Relaxed structures: Fm-3m Co2FeAl(100) on Cmcm Sr3Sn2O7(100)

2 cells of Co2FeAl(100) on 1 of Sr3Sn2O7(100), with [010] along [001]; the film is strained by +2.6% and +1.2% in the plane and −2.1% along its normal. The learned potential PET-MAD placed the film on the substrate, for up to three pairs of terminations. DFT then relaxed up to 6 Å on each side of the interface, with the rest of the substrate held and the rest of the film rigid, and the same atoms of each slab alone.

The interface (10 Al, 20 Co, 10 Fe, 28 O, 8 Sn and 12 Sr atoms), relaxed in r2SCAN+rVV10:
88
Lattice="5.7091 0 0 0 5.7909 0 0 0 46.08" pbc="T T F"
O 1.438 1.78 6.636
O 4.27 4.007 6.636
Sr 4.271 1.554 6.856
Sr 1.43 4.234 6.857
O 5.701 0.005 8.38
O 2.845 5.782 8.393
Sn 1.426 1.437 8.634
Sn 4.282 4.35 8.635
O 0.005 2.9 8.944
O 2.86 2.887 8.952
O 1.421 1.052 10.654
Sr 4.281 1.466 10.664
Sr 1.431 4.325 10.663
O 4.282 4.738 10.653
O 0 2.896 12.374
O 2.854 2.896 12.374
Sn 1.427 1.442 12.67
Sn 4.282 4.349 12.67
O 0 0 12.912
O 2.854 0 12.912
Sr 4.282 1.51 14.485
Sr 1.427 4.281 14.485
O 1.427 1.758 14.696
O 4.282 4.033 14.696
O 4.282 1.137 16.868
O 1.427 4.654 16.868
Sr 1.427 1.386 17.08
Sr 4.282 4.405 17.08
O 0 2.896 18.653
O 2.854 2.896 18.653
Sn 4.282 1.453 18.895
Sn 1.427 4.338 18.895
O 0 0 19.19
O 2.854 0 19.19
Sr 1.464 1.438 20.906
O 4.229 1.819 20.912
O 1.359 3.972 20.913
Sr 4.321 4.353 20.905
O 0.114 0.165 22.679
O 2.966 5.631 22.666
Sn 4.223 1.461 22.933
Sn 1.372 4.336 22.932
O 2.625 2.714 23.125
O 5.48 3.075 23.149
Sr 1.219 1.426 24.745
Sr 4.094 4.444 24.746
O 4.318 1.131 24.966
O 1.466 4.603 24.969
Co 1.372 4.23 26.943
Co 4.23 1.283 26.965
Co 1.672 0.895 27.406
Co 4.521 3.769 27.383
Al 0.208 2.415 28.605
Fe 2.976 2.478 28.645
Al 3.064 5.299 28.61
Fe 0.114 5.369 28.647
Co 1.56 1.012 30.026
Co 4.407 1.032 29.986
Co 1.555 3.922 29.994
Co 4.419 3.904 30.027
Fe 0.13 2.465 31.402
Al 2.979 2.468 31.417
Al 0.124 5.365 31.417
Fe 2.985 5.362 31.401
Co 1.558 1.018 32.794
Co 4.412 1.018 32.794
Co 1.558 3.914 32.794
Co 4.412 3.914 32.794
Al 0.13 2.466 34.176
Fe 2.985 2.466 34.176
Fe 0.13 5.361 34.176
Al 2.985 5.361 34.176
Co 1.558 1.018 35.557
Co 4.412 1.018 35.557
Co 1.558 3.914 35.557
Co 4.412 3.914 35.557
Fe 0.13 2.466 36.939
Al 2.985 2.466 36.939
Al 0.13 5.361 36.939
Fe 2.985 5.361 36.939
Co 1.558 1.018 38.321
Co 4.412 1.018 38.321
Co 1.558 3.914 38.321
Co 4.412 3.914 38.321
Al 0.13 2.466 39.702
Fe 2.985 2.466 39.702
Fe 0.13 5.361 39.702
Al 2.985 5.361 39.702

The strained slab of Fm-3m Co2FeAl(100) alone (10 Al, 20 Co and 10 Fe atoms), relaxed in r2SCAN+rVV10:
40
Lattice="5.7091 0 0 0 5.7909 0 0 0 25.6" pbc="T T F"
Co 1.945 0.435 6.444
Co 4.8 0.435 6.444
Co 1.945 3.33 6.444
Co 4.8 3.33 6.444
Al 0.518 1.883 7.928
Al 3.372 4.778 7.928
Fe 3.372 1.883 7.971
Fe 0.518 4.778 7.971
Co 1.945 0.435 9.317
Co 4.8 0.435 9.317
Co 1.945 3.331 9.317
Co 4.8 3.331 9.317
Fe 0.518 1.883 10.722
Al 3.372 1.883 10.736
Al 0.518 4.778 10.736
Fe 3.372 4.778 10.722
Co 1.945 0.435 12.109
Co 4.8 0.435 12.109
Co 1.945 3.331 12.109
Co 4.8 3.331 12.109
Al 0.518 1.883 13.491
Fe 3.372 1.883 13.491
Fe 0.518 4.778 13.491
Al 3.372 4.778 13.491
Co 1.945 0.435 14.873
Co 4.8 0.435 14.873
Co 1.945 3.331 14.873
Co 4.8 3.331 14.873
Fe 0.518 1.883 16.254
Al 3.372 1.883 16.254
Al 0.518 4.778 16.254
Fe 3.372 4.778 16.254
Co 1.945 0.435 17.636
Co 4.8 0.435 17.636
Co 1.945 3.331 17.636
Co 4.8 3.331 17.636
Al 0.518 1.883 19.018
Fe 3.372 1.883 19.018
Fe 0.518 4.778 19.018
Al 3.372 4.778 19.018

The interface (10 Al, 20 Co, 10 Fe, 28 O, 8 Sn and 12 Sr atoms), relaxed in r2SCAN+rVV10:
88
Lattice="5.7091 0 0 0 5.7909 0 0 0 48" pbc="T T F"
O 1.438 1.78 7.423
O 4.27 4.007 7.423
Sr 4.271 1.554 7.643
Sr 1.43 4.234 7.645
O 5.701 0.005 9.167
O 2.845 5.782 9.181
Sn 1.426 1.437 9.422
Sn 4.282 4.35 9.422
O 0.005 2.9 9.732
O 2.86 2.887 9.74
O 1.421 1.052 11.441
O 4.282 4.738 11.441
Sr 4.281 1.466 11.452
Sr 1.431 4.325 11.45
O 0 2.896 13.162
O 2.854 2.896 13.162
Sn 1.427 1.442 13.458
Sn 4.282 4.349 13.458
O 0 0 13.7
O 2.854 0 13.7
Sr 4.282 1.51 15.273
Sr 1.427 4.281 15.273
O 1.427 1.758 15.484
O 4.282 4.033 15.484
O 4.282 1.137 17.656
O 1.427 4.654 17.656
Sr 1.427 1.386 17.867
Sr 4.282 4.405 17.867
O 0 2.896 19.44
O 2.854 2.896 19.44
Sn 4.282 1.453 19.682
Sn 1.427 4.338 19.682
O 0 0 19.978
O 2.854 0 19.978
Sr 1.453 1.436 21.68
O 4.265 1.815 21.705
O 1.41 3.974 21.705
Sr 4.307 4.354 21.679
O 0.064 0.074 23.471
O 2.918 5.713 23.469
Sn 4.263 1.464 23.735
Sn 1.409 4.324 23.735
O 2.741 2.791 23.926
O 5.596 2.996 23.928
Sr 1.308 1.346 25.429
Sr 4.163 4.446 25.426
O 4.383 1.167 25.786
O 1.53 4.617 25.786
Fe 4.439 1.396 27.98
Fe 1.587 4.372 27.979
Al 1.631 1.441 28.352
Al 4.484 4.316 28.351
Co 0.188 2.87 29.451
Co 3.043 2.888 29.453
Co 0.187 5.781 29.46
Co 3.043 5.767 29.461
Al 4.467 1.434 30.893
Al 1.611 4.323 30.893
Fe 1.615 1.433 30.962
Fe 4.47 4.324 30.961
Co 0.188 2.877 32.282
Co 3.043 2.88 32.282
Co 0.188 5.775 32.279
Co 3.043 5.773 32.279
Al 1.617 1.431 33.692
Fe 4.471 1.431 33.692
Fe 1.617 4.326 33.692
Al 4.471 4.326 33.692
Co 0.189 2.878 35.074
Co 3.044 2.878 35.074
Co 0.189 5.774 35.074
Co 3.044 5.774 35.074
Fe 1.617 1.431 36.455
Al 4.471 1.431 36.455
Al 1.617 4.326 36.455
Fe 4.471 4.326 36.455
Co 0.189 2.878 37.837
Co 3.044 2.878 37.837
Co 0.189 5.774 37.837
Co 3.044 5.774 37.837
Al 1.617 1.431 39.219
Fe 4.471 1.431 39.219
Fe 1.617 4.326 39.219
Al 4.471 4.326 39.219
Co 0.189 2.878 40.6
Co 3.044 2.878 40.6
Co 0.189 5.774 40.6
Co 3.044 5.774 40.6

The strained slab of Fm-3m Co2FeAl(100) alone (10 Al, 20 Co and 10 Fe atoms), relaxed in r2SCAN+rVV10:
40
Lattice="5.7091 0 0 0 5.7909 0 0 0 25.6" pbc="T T F"
Al 1.679 1.422 6.546
Al 4.533 4.318 6.546
Fe 4.534 1.423 6.622
Fe 1.679 4.318 6.622
Co 0.252 2.87 7.858
Co 3.106 2.87 7.858
Co 0.252 5.766 7.858
Co 3.106 5.766 7.858
Al 4.534 1.422 9.336
Al 1.679 4.318 9.336
Fe 1.679 1.422 9.351
Fe 4.534 4.318 9.351
Co 0.252 2.87 10.698
Co 3.106 2.87 10.698
Co 0.252 5.766 10.698
Co 3.106 5.766 10.698
Al 1.679 1.422 12.109
Fe 4.534 1.422 12.109
Fe 1.679 4.318 12.109
Al 4.534 4.318 12.109
Co 0.252 2.87 13.491
Co 3.106 2.87 13.491
Co 0.252 5.766 13.491
Co 3.106 5.766 13.491
Fe 1.679 1.422 14.873
Al 4.534 1.422 14.873
Al 1.679 4.318 14.873
Fe 4.534 4.318 14.873
Co 0.252 2.87 16.254
Co 3.106 2.87 16.254
Co 0.252 5.766 16.254
Co 3.106 5.766 16.254
Al 1.679 1.422 17.636
Fe 4.534 1.422 17.636
Fe 1.679 4.318 17.636
Al 4.534 4.318 17.636
Co 0.252 2.87 19.018
Co 3.106 2.87 19.018
Co 0.252 5.766 19.018
Co 3.106 5.766 19.018
